Relaxed surfaces of Cu9K (P-31m)

Miller indices refer to the conventional cell with roughly a = 4.3 Å, c = 9.8 Å. A slab's termination, or an adsorbate's site, needn't be the most stable one. Unless it was free, the lattice is the bulk crystal's, which may come from another functional.

A (0001) slab (36 Cu and 4 K atoms), relaxed in r2SCAN+rVV10:
40
Lattice="4.2807 0 0 0 7.4143 0 0 0 35.6926" pbc="T T F"
K 0.68 0 8.011
Cu 2.84 0 10.727
Cu 2.835 2.464 10.684
Cu 0.69 3.707 10.693
Cu 2.835 4.95 10.684
Cu 0.697 1.243 10.793
Cu 0.697 6.171 10.793
Cu 4.267 0 12.846
Cu 2.132 1.237 12.813
Cu 4.253 2.478 12.799
Cu 2.114 3.707 12.768
Cu 4.253 4.936 12.799
Cu 2.132 6.178 12.813
Cu 1.422 0 14.901
Cu 3.545 1.246 14.899
Cu 1.401 2.468 14.87
Cu 3.547 3.707 14.869
Cu 1.401 4.946 14.87
Cu 3.545 6.168 14.899
K 2.132 3.707 17.831
K 0.008 0 17.862
Cu 2.874 0 20.824
Cu 0.74 1.239 20.823
Cu 2.876 2.461 20.793
Cu 0.718 3.707 20.791
Cu 2.876 4.953 20.793
Cu 0.74 6.175 20.823
Cu 2.154 3.707 22.847
Cu 0.026 0 22.924
Cu 2.168 1.229 22.893
Cu 0.009 2.471 22.88
Cu 0.009 4.944 22.88
Cu 2.168 6.185 22.893
Cu 1.443 2.464 24.9
Cu 1.443 4.95 24.9
Cu 1.45 0 25
Cu 3.586 1.243 25.008
Cu 3.581 3.707 24.966
Cu 3.586 6.171 25.008
K 1.46 3.707 27.682

A (2-1-12) slab (54 Cu and 6 K atoms), relaxed in r2SCAN+rVV10:
60
Lattice="7.4143 0 0 0 10.9387 0 0 0 25.737" pbc="T T F"
K 0 2.93 7.532
Cu 0 6.295 7.888
Cu 2.466 6.266 7.869
Cu 4.949 6.266 7.869
Cu 1.234 8.415 7.874
Cu 3.707 8.405 7.877
Cu 6.18 8.415 7.874
Cu 0 10.51 8.127
Cu 2.466 10.496 8.092
Cu 4.948 10.496 8.092
K 3.707 2.16 9.808
Cu 1.238 5.336 9.777
Cu 6.177 5.336 9.777
Cu 3.707 5.397 9.795
Cu 0 7.61 9.913
Cu 2.468 7.6 9.9
Cu 4.947 7.6 9.9
Cu 1.246 9.792 10.062
Cu 3.707 9.789 10.066
Cu 6.168 9.792 10.062
Cu 0 4.557 11.746
K 0 1.318 11.828
Cu 2.466 4.551 11.759
Cu 4.948 4.551 11.759
Cu 1.237 6.746 11.874
Cu 6.178 6.746 11.874
Cu 3.707 6.756 11.886
Cu 0 8.948 12.024
Cu 2.466 8.949 12.011
Cu 4.949 8.949 12.011
Cu 1.241 3.715 13.726
Cu 3.707 3.716 13.713
Cu 6.173 3.715 13.726
K 3.707 0.407 13.909
Cu 0 5.908 13.851
Cu 2.47 5.918 13.863
Cu 4.944 5.918 13.863
Cu 1.241 8.113 13.978
Cu 3.707 8.107 13.991
Cu 6.173 8.113 13.978
Cu 0 2.875 15.671
Cu 2.461 2.872 15.675
Cu 4.953 2.872 15.675
Cu 1.24 5.064 15.837
Cu 3.707 5.054 15.824
Cu 6.175 5.064 15.837
Cu 0 7.267 15.942
K 0 10.504 15.929
Cu 2.469 7.328 15.96
Cu 4.945 7.328 15.96
Cu 1.241 2.168 17.645
Cu 3.707 2.154 17.61
Cu 6.174 2.168 17.645
Cu 3.707 6.369 17.849
Cu 2.473 4.249 17.863
Cu 4.941 4.249 17.863
Cu 0 4.259 17.86
Cu 1.242 6.398 17.868
Cu 6.173 6.398 17.868
K 3.707 9.734 18.205

A (11-20) slab (45 Cu and 5 K atoms), relaxed in r2SCAN+rVV10:
50
Lattice="7.4143 0 0 0 10.0663 0 0 0 25.5561" pbc="T T F"
Cu 1.231 2.201 7.982
Cu 3.707 2.232 7.986
Cu 6.183 2.201 7.982
K 0 5.358 8.024
Cu 0 0.161 8.436
Cu 2.475 0.173 8.437
Cu 4.94 0.173 8.437
Cu 1.241 8.247 9.175
Cu 6.174 8.247 9.175
Cu 3.707 8.251 9.161
Cu 2.464 2.234 10.045
Cu 4.951 2.234 10.045
Cu 0 2.305 10.055
K 3.707 5.162 10.494
Cu 1.228 0.148 10.626
Cu 3.707 0.143 10.631
Cu 6.186 0.148 10.626
Cu 0 8.054 11.263
Cu 2.465 8.076 11.271
Cu 4.949 8.076 11.271
Cu 1.244 2.112 12.163
Cu 3.707 2.143 12.172
Cu 6.17 2.112 12.163
Cu 0 0 12.778
Cu 2.475 0 12.778
Cu 4.94 0 12.778
K 0 5.033 12.778
Cu 3.707 7.923 13.384
Cu 1.244 7.955 13.393
Cu 6.17 7.955 13.393
Cu 0 2.013 14.293
Cu 2.465 1.99 14.285
Cu 4.949 1.99 14.285
Cu 1.228 9.918 14.93
Cu 3.707 9.924 14.925
Cu 6.186 9.918 14.93
K 3.707 4.904 15.062
Cu 0 7.761 15.501
Cu 2.464 7.832 15.511
Cu 4.951 7.832 15.511
Cu 1.241 1.82 16.381
Cu 3.707 1.816 16.395
Cu 6.174 1.82 16.381
Cu 0 9.905 17.12
Cu 2.475 9.894 17.119
Cu 4.94 9.894 17.119
K 0 4.709 17.532
Cu 3.707 7.834 17.57
Cu 1.231 7.866 17.574
Cu 6.183 7.866 17.574

A (11-22) slab (54 Cu and 6 K atoms), relaxed in r2SCAN+rVV10:
60
Lattice="7.4143 0 0 0 10.9387 0 0 0 28.356" pbc="T T F"
Cu 1.238 1.793 7.928
Cu 3.707 1.787 7.932
Cu 6.176 1.793 7.928
K 3.707 5.42 8.667
Cu 0 0.111 9.159
Cu 2.471 0.097 9.156
Cu 4.943 0.097 9.156
Cu 2.468 2.627 9.819
Cu 4.946 2.627 9.819
Cu 0 2.678 9.803
Cu 1.241 9.485 10.603
Cu 3.707 9.467 10.593
Cu 6.173 9.485 10.603
K 0 6.384 11.134
Cu 1.23 0.942 11.175
Cu 3.707 0.93 11.18
Cu 6.184 0.942 11.175
Cu 1.241 3.399 11.788
Cu 3.707 3.441 11.772
Cu 6.173 3.399 11.788
Cu 0 10.161 12.601
Cu 2.465 10.177 12.605
Cu 4.95 10.177 12.605
K 3.707 7.155 13.144
Cu 0 1.705 13.182
Cu 2.476 1.708 13.176
Cu 4.939 1.708 13.176
Cu 0 4.184 13.772
Cu 2.465 4.16 13.774
Cu 4.949 4.16 13.774
Cu 1.242 0.028 14.582
Cu 3.707 0.004 14.584
Cu 6.172 0.028 14.582
Cu 1.231 2.48 15.18
Cu 3.707 2.483 15.174
Cu 6.183 2.48 15.18
K 0 7.972 15.212
Cu 1.242 4.949 15.751
Cu 6.172 4.949 15.751
Cu 3.707 4.966 15.755
Cu 0 0.747 16.584
Cu 2.466 0.789 16.568
Cu 4.948 0.789 16.568
Cu 2.477 3.246 17.181
Cu 4.937 3.246 17.181
Cu 0 3.257 17.176
K 3.707 8.743 17.222
Cu 2.466 5.642 17.753
Cu 4.948 5.642 17.753
Cu 0 5.66 17.763
Cu 1.239 1.561 18.537
Cu 6.175 1.561 18.537
Cu 3.707 1.51 18.553
Cu 1.236 4.091 19.2
Cu 3.707 4.077 19.197
Cu 6.178 4.091 19.2
K 0 9.706 19.689
Cu 0 2.4 20.424
Cu 2.469 2.395 20.428
Cu 4.945 2.395 20.428

A (2-1-11) slab (90 Cu and 10 K atoms), relaxed in r2SCAN+rVV10 with the first 34 atoms held:
100
Lattice="10.9387 0 0 -5.0255 13.9511 0 0 0 26.0277" pbc="T T F"
Cu 7.626 0.127 11.19
Cu 6.793 2.447 11.178
Cu 5.955 4.765 11.19
Cu 5.113 7.103 11.19
Cu 4.28 9.423 11.178
Cu 3.443 11.741 11.19
K 3.794 1.367 11.967
K 1.281 8.342 11.967
Cu -0.038 2.606 12.745
Cu -0.88 4.944 12.745
Cu -2.55 9.582 12.745
Cu -3.393 11.92 12.745
Cu 0.795 0.286 12.756
Cu -1.717 7.262 12.756
Cu 9.264 0.71 13.014
Cu 8.426 3.035 13.014
Cu 7.588 5.36 13.014
Cu 6.751 7.686 13.014
Cu 5.913 10.011 13.014
Cu 5.076 12.336 13.014
Cu 6.793 1.126 13.283
Cu 5.951 3.464 13.283
Cu 5.118 5.784 13.272
Cu 4.28 8.102 13.283
Cu 3.438 10.44 13.283
Cu 2.605 12.76 13.272
K 2.119 4.704 14.061
K -0.394 11.679 14.061
Cu -0.042 1.305 14.838
Cu -0.88 3.623 14.85
Cu -1.713 5.943 14.838
Cu -2.555 8.281 14.838
Cu -3.393 10.599 14.85
Cu -4.226 12.919 14.838
K 4.567 1.635 7.854
Cu 1.56 0.561 8.639
Cu 0.728 2.883 8.623
Cu -0.176 5.185 8.609
Cu -0.959 7.536 8.639
Cu -1.856 9.844 8.61
Cu -2.626 12.194 8.624
Cu 10.111 1.017 8.757
Cu 9.254 3.321 8.759
Cu 8.414 5.66 8.759
Cu 7.576 7.977 8.76
Cu 6.733 10.319 8.764
Cu 5.92 12.642 8.759
Cu 7.706 1.457 9.145
Cu 6.865 3.784 9.145
Cu 5.19 8.433 9.144
Cu 4.351 10.772 9.145
Cu 6.052 6.109 9.152
Cu 3.55 13.111 9.15
K 2.86 5.503 9.497
K 0.698 11.534 9.486
Cu 0.824 1.619 10.671
Cu 0.012 3.943 10.683
Cu -0.854 6.249 10.668
Cu -1.701 8.592 10.669
Cu -2.503 10.921 10.683
Cu -3.361 13.228 10.672
Cu 9.303 2.037 10.912
Cu 8.464 4.356 10.911
Cu 7.623 6.685 10.921
Cu 6.78 9.015 10.908
Cu 5.947 11.337 10.909
Cu 5.121 13.667 10.917
Cu 8.392 1.709 15.119
Cu 7.559 4.031 15.12
Cu 6.716 6.361 15.107
Cu 5.875 8.69 15.116
Cu 5.036 11.009 15.116
Cu 4.193 13.33 15.111
Cu 5.903 2.125 15.344
Cu 3.389 9.103 15.345
Cu 5.101 4.454 15.359
Cu 4.255 6.797 15.36
Cu 2.576 11.427 15.357
Cu 1.736 13.769 15.356
K 2.702 1.512 16.542
K 0.54 7.543 16.531
Cu 9.988 2.274 16.883
Cu 9.149 4.613 16.884
Cu 8.287 6.937 16.876
Cu 7.474 9.262 16.883
Cu 6.633 11.589 16.883
Cu 5.763 13.886 16.878
Cu 8.419 0.404 17.269
Cu 7.606 2.727 17.263
Cu 6.763 5.069 17.268
Cu 5.925 7.386 17.269
Cu 5.085 9.725 17.269
Cu 4.228 12.029 17.27
Cu 6.027 0.852 17.404
Cu 5.257 3.202 17.417
Cu 4.36 5.51 17.389
Cu 3.577 7.861 17.419
Cu 2.672 10.163 17.405
Cu 1.84 12.485 17.389
K -1.167 11.411 18.174

A (2-1-13) slab (54 Cu and 6 K atoms), relaxed in r2SCAN+rVV10 with the first 24 atoms held:
60
Lattice="7.4143 0 0 3.7072 11.9399 0 0 0 26.0081" pbc="T T F"
Cu 3.707 10.619 11.01
Cu 6.172 10.626 11
Cu 8.657 10.626 11
K 7.414 1.941 11.389
Cu 2.465 5.197 11.778
Cu 4.95 5.197 11.778
Cu 7.414 5.203 11.768
Cu 3.707 7.336 12.291
Cu 6.179 7.336 12.291
Cu 8.65 7.336 12.291
Cu 4.95 9.475 12.805
Cu 7.414 9.468 12.815
Cu 9.879 9.475 12.805
K 3.707 0.79 13.193
Cu 6.172 4.046 13.582
Cu 8.657 4.046 13.582
Cu 3.707 4.052 13.572
Cu 2.471 6.185 14.096
Cu 4.943 6.185 14.096
Cu 7.414 6.185 14.096
Cu 3.707 8.317 14.619
Cu 6.172 8.324 14.609
Cu 8.657 8.324 14.609
K 3.707 11.579 14.998
K 7.414 4.463 7.545
Cu 2.466 7.558 8.244
Cu 4.949 7.558 8.244
Cu 7.414 7.602 8.273
Cu 3.707 9.668 8.631
Cu 6.174 9.676 8.627
Cu 8.655 9.676 8.627
Cu 4.946 11.708 9.193
Cu 7.414 11.688 9.218
Cu 9.882 11.708 9.193
K 3.707 2.994 9.609
Cu 3.707 6.334 9.973
Cu 6.174 6.322 9.974
Cu 8.655 6.322 9.974
Cu 4.944 8.503 10.482
Cu 7.414 8.518 10.503
Cu 9.885 8.503 10.482
Cu 2.462 2.879 15.357
Cu 4.953 2.879 15.357
Cu 7.414 2.88 15.352
Cu 3.707 5.005 15.895
Cu 6.175 5 15.897
Cu 8.654 5 15.897
Cu 7.414 7.147 16.383
Cu 2.468 7.192 16.409
Cu 4.946 7.192 16.409
Cu 3.707 1.816 17.128
Cu 1.242 1.834 17.172
Cu 6.172 1.834 17.172
K 7.414 10.228 17.405
Cu 2.476 3.839 17.753
Cu 4.938 3.839 17.753
Cu 7.414 3.841 17.751
Cu 3.707 5.937 18.119
Cu 6.18 5.94 18.123
Cu 8.649 5.94 18.123

A (22-41) slab (90 Cu and 10 K atoms), relaxed in r2SCAN+rVV10 with the first 39 atoms held:
100
Lattice="7.4143 0 0 -3.7072 20.2461 0 0 0 27.0039" pbc="T T F"
Cu -1.242 18.48 11.775
Cu 1.242 18.48 11.775
Cu 3.707 18.479 11.763
Cu 0 10.462 11.906
Cu 2.471 10.462 11.906
Cu 4.943 10.462 11.906
Cu 1.242 2.444 12.037
Cu 3.707 2.446 12.048
Cu 6.172 2.444 12.037
K 0 5.457 12.438
Cu -1.242 8.471 12.839
Cu 1.242 8.471 12.839
Cu 3.707 8.469 12.827
Cu 0 0.453 12.97
Cu 2.471 0.453 12.97
Cu 4.943 0.453 12.97
Cu 0 12.682 13.113
Cu 2.465 12.681 13.101
Cu 4.95 12.681 13.101
K 3.707 15.694 13.502
Cu -2.465 18.707 13.903
Cu 0 18.705 13.891
Cu 2.465 18.707 13.903
Cu -1.236 10.689 14.034
Cu 1.236 10.689 14.034
Cu 3.707 10.689 14.034
Cu 0 2.672 14.177
Cu 2.465 2.671 14.165
Cu 4.95 2.671 14.165
K 3.707 5.684 14.566
Cu 0 8.696 14.956
Cu 2.465 8.697 14.967
Cu 4.95 8.697 14.967
Cu 1.236 0.679 15.098
Cu 3.707 0.679 15.098
Cu 6.179 0.679 15.098
Cu -1.242 12.907 15.229
Cu 1.242 12.907 15.229
Cu 3.707 12.908 15.241
Cu 1.229 1.986 7.896
Cu 3.707 1.998 7.898
Cu 6.185 1.986 7.896
K 0 5.36 8.269
Cu 2.471 0.027 8.648
Cu 4.943 0.027 8.648
Cu 0 0.017 8.652
K 3.707 15.299 8.867
Cu 0 12.088 8.97
Cu 2.477 12.061 8.97
Cu 4.937 12.061 8.97
Cu -1.231 10.126 9.728
Cu 1.231 10.126 9.728
Cu 3.707 10.118 9.743
Cu -2.467 18.386 9.662
Cu 0 18.399 9.65
Cu 2.467 18.386 9.662
Cu 0 2.341 9.938
Cu 2.464 2.289 9.932
Cu 4.95 2.289 9.932
K 3.707 5.271 10.372
Cu 0 8.259 10.719
Cu 2.455 8.267 10.738
Cu 4.959 8.267 10.738
Cu 1.232 0.283 10.82
Cu 3.707 0.278 10.824
Cu 6.182 0.283 10.82
Cu -1.242 12.435 10.997
Cu 1.242 12.435 10.997
Cu 3.707 12.491 11
K 0 15.455 11.247
K 0 15.938 15.755
Cu -1.243 18.944 16.007
Cu 1.243 18.944 16.007
Cu 3.707 18.892 16.004
Cu 0 10.889 16.175
Cu 2.474 10.877 16.18
Cu 4.94 10.877 16.18
Cu 3.707 2.831 16.274
Cu 1.24 2.851 16.261
Cu 6.175 2.851 16.261
Cu 3.707 8.848 17.064
Cu -1.236 8.887 17.063
Cu 1.236 8.887 17.063
Cu 0 0.997 17.269
Cu 2.472 0.981 17.277
Cu 4.942 0.981 17.277
Cu 0 13.024 17.345
Cu 2.469 13.038 17.331
Cu 4.945 13.038 17.331
K 0 5.808 17.582
Cu -2.478 19.295 18.04
Cu 0 19.265 18.039
Cu 2.478 19.295 18.04
K 3.707 16.086 18.209
Cu 3.707 11.166 18.345
Cu -1.239 11.169 18.351
Cu 1.239 11.169 18.351
Cu 0 9.22 19.098
Cu 2.47 9.216 19.098
Cu 4.944 9.216 19.098

A (4-2-21) slab (90 Cu and 10 K atoms), relaxed in r2SCAN+rVV10 with the first 33 atoms held:
100
Lattice="7.4143 0 0 3.7072 20.2461 0 0 0 26.1631" pbc="T T F"
Cu 3.707 19.794 11.505
Cu 6.179 19.794 11.505
Cu 8.65 19.794 11.505
K 7.414 4.552 12.037
Cu 4.95 17.65 11.998
Cu 9.879 17.65 11.998
Cu 7.414 17.651 11.986
Cu 3.707 11.7 12.087
Cu 6.172 11.701 12.075
Cu 8.657 11.701 12.075
Cu 2.471 9.557 12.569
Cu 4.943 9.557 12.569
Cu 7.414 9.557 12.569
Cu 2.465 1.465 13.139
Cu 4.95 1.465 13.139
Cu 3.707 7.415 13.051
Cu 6.172 7.414 13.062
Cu 8.657 7.414 13.062
K 7.414 14.562 13.101
Cu 7.414 1.464 13.151
Cu 4.943 19.567 13.633
Cu 7.414 19.567 13.633
Cu 9.886 19.567 13.633
Cu 3.707 17.425 14.115
Cu 6.172 17.424 14.126
Cu 8.657 17.424 14.126
K 3.707 4.326 14.165
Cu 2.465 11.475 14.204
Cu 4.95 11.475 14.204
Cu 7.414 11.473 14.215
Cu 3.707 9.331 14.697
Cu 6.179 9.331 14.697
Cu 8.65 9.331 14.697
K 7.414 4.931 7.703
Cu 3.707 12.021 7.915
Cu 6.184 11.992 7.909
Cu 8.644 11.992 7.909
Cu 2.474 9.942 8.247
Cu 4.941 9.942 8.247
Cu 7.414 9.927 8.247
K 7.414 15.164 8.408
Cu 2.465 1.813 8.947
Cu 4.95 1.813 8.947
Cu 3.707 7.915 8.855
Cu 6.174 7.901 8.864
Cu 8.655 7.901 8.864
Cu 7.414 1.833 8.976
Cu 4.942 19.992 9.317
Cu 7.414 19.985 9.317
Cu 9.886 19.992 9.317
Cu 6.175 17.941 9.906
Cu 8.653 17.941 9.906
Cu 3.707 17.961 9.897
K 3.707 4.757 9.997
Cu 2.465 11.926 9.969
Cu 4.949 11.926 9.969
Cu 7.414 11.985 9.984
Cu 3.707 9.796 10.432
Cu 6.184 9.806 10.427
Cu 8.645 9.806 10.427
K 3.707 14.801 10.846
Cu 7.414 7.631 10.941
Cu 1.245 1.691 11.03
Cu 3.707 1.679 11.034
Cu 6.17 1.691 11.03
Cu 2.464 7.63 10.951
Cu 4.95 7.63 10.951
Cu 2.465 7.204 15.172
Cu 4.949 7.204 15.172
Cu 7.414 7.167 15.16
Cu 1.238 1.247 15.256
Cu 3.707 1.213 15.26
Cu 6.176 1.247 15.256
K 3.707 14.322 15.354
Cu 3.707 19.294 15.759
Cu 6.182 19.301 15.775
Cu 8.647 19.301 15.775
Cu 7.414 17.104 16.212
Cu 4.952 17.168 16.227
Cu 9.877 17.168 16.227
Cu 3.707 11.199 16.298
Cu 6.172 11.221 16.285
Cu 8.657 11.221 16.285
K 7.414 4.067 16.857
Cu 2.475 9.187 16.891
Cu 4.94 9.187 16.891
Cu 7.414 9.209 16.889
Cu 3.707 7.111 17.228
Cu 6.184 7.157 17.238
Cu 8.645 7.157 17.238
Cu 2.465 0.921 17.34
Cu 4.95 0.921 17.34
Cu 7.414 0.873 17.334
K 7.414 13.911 17.883
Cu 7.414 19.132 17.949
Cu 4.942 19.112 17.954
Cu 9.886 19.112 17.954
Cu 3.707 17.032 18.279
Cu 6.186 17.063 18.287
Cu 8.643 17.063 18.287

A (2-1-11) slab (45 Cu and 5 K atoms), relaxed in r2SCAN+rVV10 with the first 17 atoms held:
50
Lattice="7.4143 0 0 3.7072 10.2913 0 0 0 25.2501" pbc="T T F"
K 3.707 4.478 11.19
Cu 1.242 1.293 11.967
Cu 3.707 1.29 11.979
Cu 6.172 1.293 11.967
Cu 3.707 9.401 12.236
Cu 6.179 9.401 12.236
Cu 8.65 9.401 12.236
Cu 4.95 7.218 12.505
Cu 7.414 7.22 12.494
Cu 9.879 7.218 12.505
K 7.414 4.033 13.283
Cu 2.465 0.848 14.061
Cu 4.95 0.848 14.061
Cu 7.414 0.845 14.072
Cu 4.943 8.956 14.33
Cu 7.414 8.956 14.33
Cu 9.886 8.956 14.33
Cu 1.229 2.005 7.848
Cu 6.185 2.005 7.848
Cu 3.707 2.053 7.864
Cu 3.707 10.217 7.978
Cu 6.181 10.245 7.979
Cu 8.647 10.245 7.979
Cu 4.951 8.146 8.388
Cu 9.878 8.146 8.388
Cu 7.414 8.199 8.402
K 7.414 5.011 8.528
Cu 2.463 1.744 9.897
Cu 4.951 1.744 9.897
Cu 7.414 1.784 9.915
Cu 4.942 9.866 10.13
Cu 7.414 9.875 10.148
Cu 9.887 9.866 10.13
Cu 6.176 7.636 10.429
Cu 8.652 7.636 10.429
Cu 3.707 7.674 10.428
Cu 3.707 6.787 14.578
Cu 6.17 6.776 14.581
Cu 8.659 6.776 14.581
K 3.707 3.614 15.292
Cu 3.707 0.34 16.118
Cu 1.238 0.355 16.114
Cu 6.176 0.355 16.114
Cu 3.707 8.548 16.483
Cu 6.18 8.544 16.482
Cu 8.649 8.544 16.482
Cu 2.465 6.448 16.641
Cu 4.95 6.448 16.641
Cu 7.414 6.433 16.611
K 7.414 3.209 17.529

A (3-1-23) slab (72 Cu and 8 K atoms), relaxed in r2SCAN+rVV10 with the first 33 atoms held:
80
Lattice="10.9387 0 0 -0.8376 11.2946 0 0 0 26.2063" pbc="T T F"
Cu 10.62 3.484 11.102
Cu 6.236 1.002 11.218
Cu 8.426 2.247 11.165
K 2.957 1.03 11.38
Cu 10.616 1.059 11.542
Cu 7.588 11.108 11.596
Cu 5.394 9.871 11.659
Cu 7.588 8.675 12.027
Cu 9.783 9.925 11.961
Cu 5.394 7.424 12.092
Cu 9.783 7.478 12.395
Cu 5.399 4.996 12.511
Cu 7.588 6.241 12.458
K 2.119 5.024 12.673
Cu 9.778 5.053 12.835
Cu 7.588 3.808 12.889
Cu 5.394 2.571 12.952
Cu 7.588 1.374 13.32
Cu 9.783 2.624 13.254
Cu 5.394 0.124 13.385
Cu 9.783 0.177 13.688
Cu 4.561 8.989 13.804
Cu 6.751 10.235 13.751
K 1.281 9.018 13.966
Cu 8.94 9.047 14.128
Cu 4.556 6.564 14.245
Cu 6.751 7.801 14.182
Cu 8.945 6.618 14.547
Cu 6.751 5.368 14.613
Cu 4.556 4.118 14.678
Cu 6.751 2.934 15.044
Cu 8.945 4.171 14.981
Cu 4.561 1.689 15.097
Cu 7.15 9.158 7.921
Cu 9.305 7.995 8.199
Cu 7.141 6.75 8.291
K 3.75 4.286 8.537
Cu 9.266 5.546 8.513
Cu 0.413 6.75 8.61
Cu 7.143 4.33 8.73
Cu 9.25 3.111 8.943
Cu 0.409 4.362 9.006
Cu 7.102 1.898 9.126
Cu 9.231 0.677 9.341
Cu 0.391 1.94 9.392
K 3.056 8.702 9.494
Cu 6.256 10.749 9.528
Cu 8.452 9.576 9.845
Cu -0.428 10.81 9.803
Cu 6.239 8.306 9.966
Cu 8.451 7.115 10.318
Cu -0.306 8.399 10.252
Cu 6.201 5.872 10.376
Cu 8.457 4.685 10.737
Cu -0.298 5.947 10.709
Cu 6.195 3.433 10.803
K 1.28 1.886 15.217
Cu 8.944 1.736 15.404
Cu 6.723 0.489 15.484
Cu 3.691 10.545 15.495
Cu 8.122 10.604 15.825
Cu 5.878 9.345 15.882
Cu 3.711 8.056 15.975
Cu 8.166 8.168 16.268
Cu 3.811 5.648 16.376
Cu 5.884 6.895 16.368
Cu 8.061 5.722 16.674
Cu 3.849 3.242 16.82
Cu 5.937 4.501 16.871
K 0.468 5.908 16.893
Cu 8.068 3.285 17.081
Cu 3.813 0.808 17.221
Cu 5.924 2.058 17.262
Cu 8.046 0.841 17.498
Cu 2.953 9.69 17.568
Cu 5.051 10.914 17.69
Cu 7.16 9.712 17.906
Cu 5.021 8.467 18.019
K -0.452 10.364 18.093
Cu 7.199 7.32 18.287

A (21-30) slab (72 Cu and 8 K atoms), relaxed in r2SCAN+rVV10:
80
Lattice="10.0663 0 0 0 11.3256 0 0 0 27.2467" pbc="T T F"
Cu 2.442 9.156 8.113
Cu 0.465 10.538 8.301
K 5.52 7.522 8.395
Cu 2.359 6.762 8.527
Cu 8.53 0.545 8.68
Cu 0.348 8.102 8.665
Cu 2.354 4.344 8.978
Cu 0.306 5.656 9.13
Cu 8.421 9.465 9.081
Cu 2.286 1.919 9.399
K 5.326 0.783 9.592
Cu 0.237 3.231 9.554
Cu 8.414 7.038 9.574
Cu 2.365 10.82 9.851
Cu 8.316 4.613 10.005
Cu 0.297 0.836 10.122
Cu 2.443 8.377 10.345
Cu 8.272 2.189 10.452
Cu 0.263 9.702 10.604
Cu 2.33 5.943 10.778
Cu 8.181 11.069 10.929
Cu 0.255 7.288 11.054
Cu 2.238 3.49 11.221
Cu 8.151 8.64 11.379
Cu 0.18 4.853 11.502
K 5.189 4.626 11.574
Cu 2.295 1.074 11.712
Cu 8.111 6.218 11.846
Cu 0.139 2.424 11.995
Cu 2.182 9.986 12.17
Cu 8.117 3.776 12.313
Cu 0.092 0.011 12.456
Cu 2.173 7.533 12.632
K 5.108 9.004 12.739
Cu 8.021 1.359 12.76
Cu 0.063 8.894 12.923
Cu 2.14 5.113 13.091
Cu 8.031 10.261 13.232
Cu 0.009 6.463 13.386
Cu 2.084 2.699 13.546
Cu 7.982 7.818 13.7
Cu 10.058 4.053 13.861
Cu 2.036 0.256 14.015
Cu 7.926 5.403 14.156
Cu 10.003 1.623 14.324
K 4.958 1.513 14.508
Cu 2.045 9.158 14.487
Cu 7.893 2.983 14.615
Cu 9.974 10.506 14.791
Cu 1.949 6.741 14.934
Cu 7.884 0.53 15.077
Cu 9.927 8.093 15.252
Cu 1.955 4.299 15.401
Cu 7.771 9.443 15.535
Cu 9.886 5.664 15.745
K 4.877 5.89 15.672
Cu 1.915 1.877 15.868
Cu 7.828 7.027 16.026
Cu 9.811 3.229 16.193
Cu 1.885 10.773 16.318
Cu 7.736 4.574 16.468
Cu 9.803 0.814 16.643
Cu 1.794 8.328 16.795
Cu 7.624 2.139 16.901
Cu 9.769 9.681 17.124
Cu 1.75 5.904 17.242
Cu 7.702 11.022 17.396
Cu 1.652 3.479 17.673
Cu 9.829 7.286 17.692
K 4.74 9.734 17.655
Cu 7.78 8.597 17.848
Cu 9.761 4.86 18.117
Cu 1.645 1.051 18.165
Cu 7.713 6.172 18.269
Cu 9.718 2.415 18.582
Cu 1.537 9.972 18.567
Cu 7.708 3.754 18.72
K 4.546 2.994 18.852
Cu 9.602 11.304 18.946
Cu 7.624 1.36 19.134

A (11-21) slab (45 Cu and 5 K atoms), relaxed in r2SCAN+rVV10 with the first 17 atoms held:
50
Lattice="7.4143 0 0 -3.7072 10.2913 0 0 0 26.2024" pbc="T T F"
Cu 1.242 2.775 11.967
Cu 3.707 2.777 11.979
Cu 6.172 2.775 11.967
K 0 5.813 12.054
Cu 3.707 8.849 12.13
Cu -1.242 8.852 12.142
Cu 1.242 8.852 12.142
Cu 0 0.89 13.101
Cu 2.471 0.89 13.101
Cu 4.943 0.89 13.101
Cu 0 3.223 14.072
Cu 2.465 3.22 14.061
Cu 4.95 3.22 14.061
K 3.707 6.259 14.148
Cu -2.465 9.297 14.235
Cu 0 9.294 14.224
Cu 2.465 9.297 14.235
Cu 1.23 1.812 7.911
Cu 3.707 1.825 7.911
Cu 6.185 1.812 7.911
K 0 5.169 7.922
Cu -1.233 10.234 8.854
Cu 1.233 10.234 8.854
Cu 3.707 10.227 8.863
Cu 0 2.415 9.894
Cu 2.466 2.369 9.892
Cu 4.948 2.369 9.892
Cu 0 8.462 10.038
K 3.707 5.425 10.051
Cu -2.457 8.478 10.056
Cu 2.457 8.478 10.056
Cu 1.232 0.474 10.979
Cu 3.707 0.463 10.983
Cu 6.182 0.474 10.979
Cu 1.233 1.306 15.216
Cu 3.707 1.315 15.21
Cu 6.181 1.306 15.216
Cu -1.236 3.581 16.135
Cu 1.236 3.581 16.135
Cu 3.707 3.566 16.148
Cu -1.236 9.71 16.301
Cu 1.236 9.71 16.301
Cu 3.707 9.673 16.305
K 0 6.692 17.091
Cu 0 1.829 17.34
Cu 2.468 1.83 17.344
Cu 4.946 1.83 17.344
Cu -2.47 10.257 18.288
Cu 0 10.261 18.288
Cu 2.47 10.257 18.288
